Relaxed structures: Pm-3m HoHg(110) on Fm-3m MgO(100)

5 cells of HoHg(110) on 11 of MgO(100), with [1-1-2] along [01-2]; the film is strained by +4.7% and −2.9% in the plane and −1.2% along its normal. The learned potential PET-MAD placed the film on the substrate, for up to three pairs of terminations. DFT then relaxed up to 6 Å on each side of the interface, with the rest of the substrate held and the rest of the film rigid, and the same atoms of each slab alone.

The interface (25 Hg, 25 Ho, 99 Mg and 99 O atoms), relaxed in r2SCAN+rVV10:
248
Lattice="2.9591 8.8772 0 -8.8772 5.9181 0 0 0 43.2" pbc="T T F"
O -1.482 1.479 6.58
Mg -2.962 2.959 6.596
Mg -0.003 2.959 6.596
O -4.441 4.438 6.58
O -1.482 4.438 6.58
O 1.477 4.438 6.58
Mg -5.921 5.918 6.596
Mg -2.962 5.918 6.596
Mg -0.003 5.918 6.596
O -7.4 7.397 6.58
O -4.441 7.397 6.58
O -1.482 7.397 6.58
O 1.477 7.397 6.58
Mg -5.921 8.877 6.596
Mg -2.962 8.877 6.596
Mg -0.003 8.877 6.596
Mg 2.956 8.877 6.596
O -4.441 10.357 6.58
O -1.482 10.357 6.58
Mg -5.921 11.836 6.596
Mg -2.962 11.836 6.596
O -4.441 13.316 6.58
Mg -1.482 1.479 8.684
O -2.962 2.958 8.703
O -0.003 2.958 8.703
Mg -4.441 4.439 8.684
Mg -1.482 4.438 8.684
Mg 1.477 4.439 8.684
O -5.921 5.918 8.703
O -2.962 5.918 8.703
O -0.003 5.918 8.703
Mg -7.4 7.397 8.684
Mg -4.441 7.397 8.684
Mg -1.482 7.397 8.684
Mg 1.477 7.397 8.684
O -5.921 8.877 8.703
O -2.962 8.877 8.703
O -0.003 8.877 8.703
O 2.956 8.877 8.703
Mg -4.441 10.357 8.684
Mg -1.482 10.357 8.684
O -5.921 11.836 8.703
O -2.962 11.836 8.703
Mg -4.441 13.316 8.684
O -1.481 1.479 10.796
Mg -2.961 2.959 10.779
Mg -0.002 2.959 10.779
O -4.44 4.438 10.796
O -1.481 4.438 10.796
O 1.478 4.438 10.796
Mg -5.92 5.918 10.779
Mg -2.961 5.918 10.779
Mg -0.002 5.918 10.779
O -7.399 7.397 10.796
O -4.44 7.397 10.796
O -1.481 7.397 10.796
O 1.478 7.397 10.796
Mg -5.92 8.877 10.779
Mg -2.961 8.877 10.779
Mg -0.002 8.877 10.779
Mg 2.957 8.877 10.779
O -4.44 10.356 10.796
O -1.481 10.356 10.796
Mg -5.92 11.836 10.779
Mg -2.961 11.836 10.779
O -4.44 13.315 10.796
O 0 0 12.879
Mg -1.48 1.48 12.879
O -2.959 2.959 12.879
O 0 2.959 12.879
Mg -4.439 4.439 12.879
Mg -1.479 4.439 12.879
Mg 1.48 4.439 12.879
O -5.918 5.918 12.879
O -2.959 5.918 12.879
O 0 5.918 12.879
Mg -7.398 7.398 12.879
Mg -4.439 7.398 12.879
Mg -1.479 7.398 12.879
Mg 1.48 7.398 12.879
O -5.918 8.877 12.879
O -2.959 8.877 12.879
O 0 8.877 12.879
Mg -4.439 10.357 12.879
Mg -1.479 10.357 12.879
O -5.918 11.836 12.879
O -2.959 11.836 12.879
Mg -4.439 13.316 12.879
Mg 0 0 14.971
O -1.48 1.48 14.971
Mg -2.959 2.959 14.971
Mg 0 2.959 14.971
O -4.439 4.439 14.971
O -1.479 4.439 14.971
O 1.48 4.439 14.971
Mg -5.918 5.918 14.971
Mg -2.959 5.918 14.971
Mg 0 5.918 14.971
O -7.398 7.398 14.971
O -4.439 7.398 14.971
O -1.479 7.398 14.971
O 1.48 7.398 14.971
Mg -5.918 8.877 14.971
Mg -2.959 8.877 14.971
Mg 0 8.877 14.971
O -4.439 10.357 14.971
O -1.479 10.357 14.971
Mg -5.918 11.836 14.971
Mg -2.959 11.836 14.971
O -4.439 13.316 14.971
O 0 0 17.063
Mg -1.48 1.48 17.063
O -2.959 2.959 17.063
O 0 2.959 17.063
Mg -4.439 4.439 17.063
Mg -1.479 4.439 17.063
Mg 1.48 4.439 17.063
O -5.918 5.918 17.063
O -2.959 5.918 17.063
O 0 5.918 17.063
Mg -7.398 7.398 17.063
Mg -4.439 7.398 17.063
Mg -1.479 7.398 17.063
Mg 1.48 7.398 17.063
O -5.918 8.877 17.063
O -2.959 8.877 17.063
O 0 8.877 17.063
Mg -4.439 10.357 17.063
Mg -1.479 10.357 17.063
O -5.918 11.836 17.063
O -2.959 11.836 17.063
Mg -4.439 13.316 17.063
O -1.479 1.479 19.167
Mg -2.958 2.961 19.151
Mg 0.003 2.956 19.157
O -4.436 4.439 19.167
O -1.474 4.437 19.164
O 1.476 4.438 19.167
Mg -5.915 5.918 19.162
Mg -2.96 5.924 19.162
Mg 0.001 5.918 19.151
O -7.405 7.395 19.164
O -4.434 7.4 19.171
O -1.474 7.398 19.167
O 1.476 7.398 19.163
Mg -5.918 8.875 19.162
Mg -2.958 8.878 19.161
Mg -0.001 8.879 19.157
O -4.442 10.354 19.171
O -1.47 10.359 19.163
Mg -5.915 11.829 19.162
Mg -2.961 11.836 19.161
O -4.439 13.315 19.167
Mg -5.918 14.793 19.152
Mg -1.472 4.444 21.217
Mg -7.401 7.39 21.235
Mg 1.474 7.39 21.217
Mg -1.474 10.363 21.229
Mg -1.478 1.479 21.261
O -2.947 2.967 21.273
O -0.004 2.956 21.297
Mg -4.433 4.444 21.261
O -5.93 5.936 21.264
O -2.938 5.904 21.273
O 0.002 5.917 21.285
Mg -4.436 7.407 21.274
Mg -1.477 7.405 21.268
O -5.94 8.851 21.266
O -2.933 8.902 21.266
O 0.006 8.879 21.296
O 2.949 8.867 21.273
Mg -7.398 10.347 21.268
Mg -4.439 10.347 21.273
O -5.937 11.849 21.272
O -2.943 11.817 21.264
Mg -4.442 13.31 21.261
O -1.479 1.478 23.255
O -4.413 4.421 23.287
O 1.462 4.426 23.273
O -4.455 7.437 23.34
O -1.457 7.41 23.273
O -4.417 10.318 23.334
O -4.461 13.332 23.288
Mg -2.927 2.979 23.353
Mg -5.851 5.86 23.376
Mg 0.001 5.917 23.384
Mg -3.008 5.992 23.441
Mg -5.93 8.897 23.397
Mg -2.943 8.857 23.392
Mg 2.93 8.855 23.354
Mg -5.864 11.76 23.435
Mg -3.022 11.895 23.38
Mg 0.016 2.926 23.498
Mg -0.01 8.904 23.499
O -7.398 7.299 23.699
O -1.475 10.451 23.71
O -1.485 4.47 23.758
O 1.489 7.36 23.756
Ho -7.364 6.87 26.026
Ho -1.506 10.856 26.02
Ho -1.513 4.578 26.066
Ho 1.525 7.236 26.065
Hg -1.475 1.464 26.425
Hg -4.471 5.597 26.362
Hg -1.529 7.781 26.358
Ho -4.434 8.848 26.448
Hg -7.333 9.943 26.357
Hg -4.4 12.119 26.365
Hg -3.006 3.449 28.635
Hg 0.009 5.904 28.645
Hg -5.859 14.269 28.64
Ho -5.912 4.421 28.744
Ho 0.015 2.7 28.835
Ho -2.956 6.7 28.83
Hg -5.946 7.621 28.793
Ho -0.002 9.109 28.835
Hg -2.918 10.1 28.788
Ho -5.908 11.021 28.83
Hg -1.476 1.464 31.324
Ho -1.476 4.719 31.324
Hg -4.435 5.606 31.324
Ho -7.394 6.494 31.324
Ho 1.483 7.086 31.324
Hg -1.476 7.974 31.324
Ho -4.435 8.861 31.324
Hg -7.394 9.749 31.324
Ho -1.476 11.228 31.324
Hg -4.435 12.116 31.324
Ho 0.012 2.645 33.923
Ho -5.907 4.421 33.923
Ho -2.948 6.788 33.923
Ho 0.012 9.155 33.923
Ho -5.907 10.931 33.923
Hg -2.951 3.53 33.964
Hg 0.008 5.897 33.964
Hg -5.91 7.672 33.964
Hg -2.951 10.04 33.964
Hg -5.91 14.182 33.964
Hg -1.471 1.463 36.524
Ho -1.471 4.712 36.544
Hg -4.43 5.606 36.524
Ho -7.39 6.487 36.544
Ho 1.488 7.079 36.544
Hg -1.471 7.973 36.524
Ho -4.43 8.855 36.544
Hg -7.389 9.749 36.524
Ho -1.471 11.222 36.544
Hg -4.43 12.116 36.524

The strained slab of Pm-3m HoHg(110) alone (25 Hg and 25 Ho atoms), relaxed in r2SCAN+rVV10:
50
Lattice="2.9591 8.8772 0 -8.8772 5.9181 0 0 0 24" pbc="T T F"
Ho -1.472 4.711 6.905
Ho -7.39 6.487 6.905
Ho 1.487 7.078 6.904
Ho -4.431 8.854 6.905
Ho -1.472 11.22 6.904
Hg -1.471 1.458 7.013
Hg -4.43 5.6 7.013
Hg -1.471 7.968 7.013
Hg -7.389 9.743 7.013
Hg -4.43 12.111 7.013
Hg -2.949 3.529 9.394
Hg 0.011 5.896 9.395
Hg -5.908 7.671 9.395
Hg -2.948 10.039 9.395
Hg -5.908 14.181 9.394
Ho 0.011 2.642 9.48
Ho -5.908 4.417 9.48
Ho -2.949 6.784 9.48
Ho 0.011 9.152 9.48
Ho -5.907 10.927 9.479
Hg -1.472 1.457 12.005
Ho -1.472 4.712 12.005
Hg -4.431 5.6 12.005
Ho -7.391 6.487 12.005
Ho 1.487 7.079 12.005
Hg -1.472 7.967 12.005
Ho -4.431 8.855 12.005
Hg -7.391 9.742 12.005
Ho -1.472 11.222 12.005
Hg -4.431 12.11 12.005
Ho 0.015 2.639 14.604
Hg -2.948 3.523 14.644
Ho -5.903 4.414 14.604
Hg 0.011 5.891 14.644
Ho -2.944 6.782 14.604
Hg -5.907 7.666 14.644
Ho 0.015 9.149 14.604
Hg -2.948 10.033 14.644
Ho -5.903 10.924 14.604
Hg -5.907 14.176 14.644
Hg -1.468 1.457 17.205
Ho -1.468 4.705 17.225
Hg -4.427 5.599 17.205
Ho -7.386 6.481 17.225
Ho 1.491 7.073 17.225
Hg -1.468 7.967 17.205
Ho -4.427 8.848 17.225
Hg -7.386 9.742 17.205
Ho -1.468 11.216 17.225
Hg -4.427 12.109 17.205
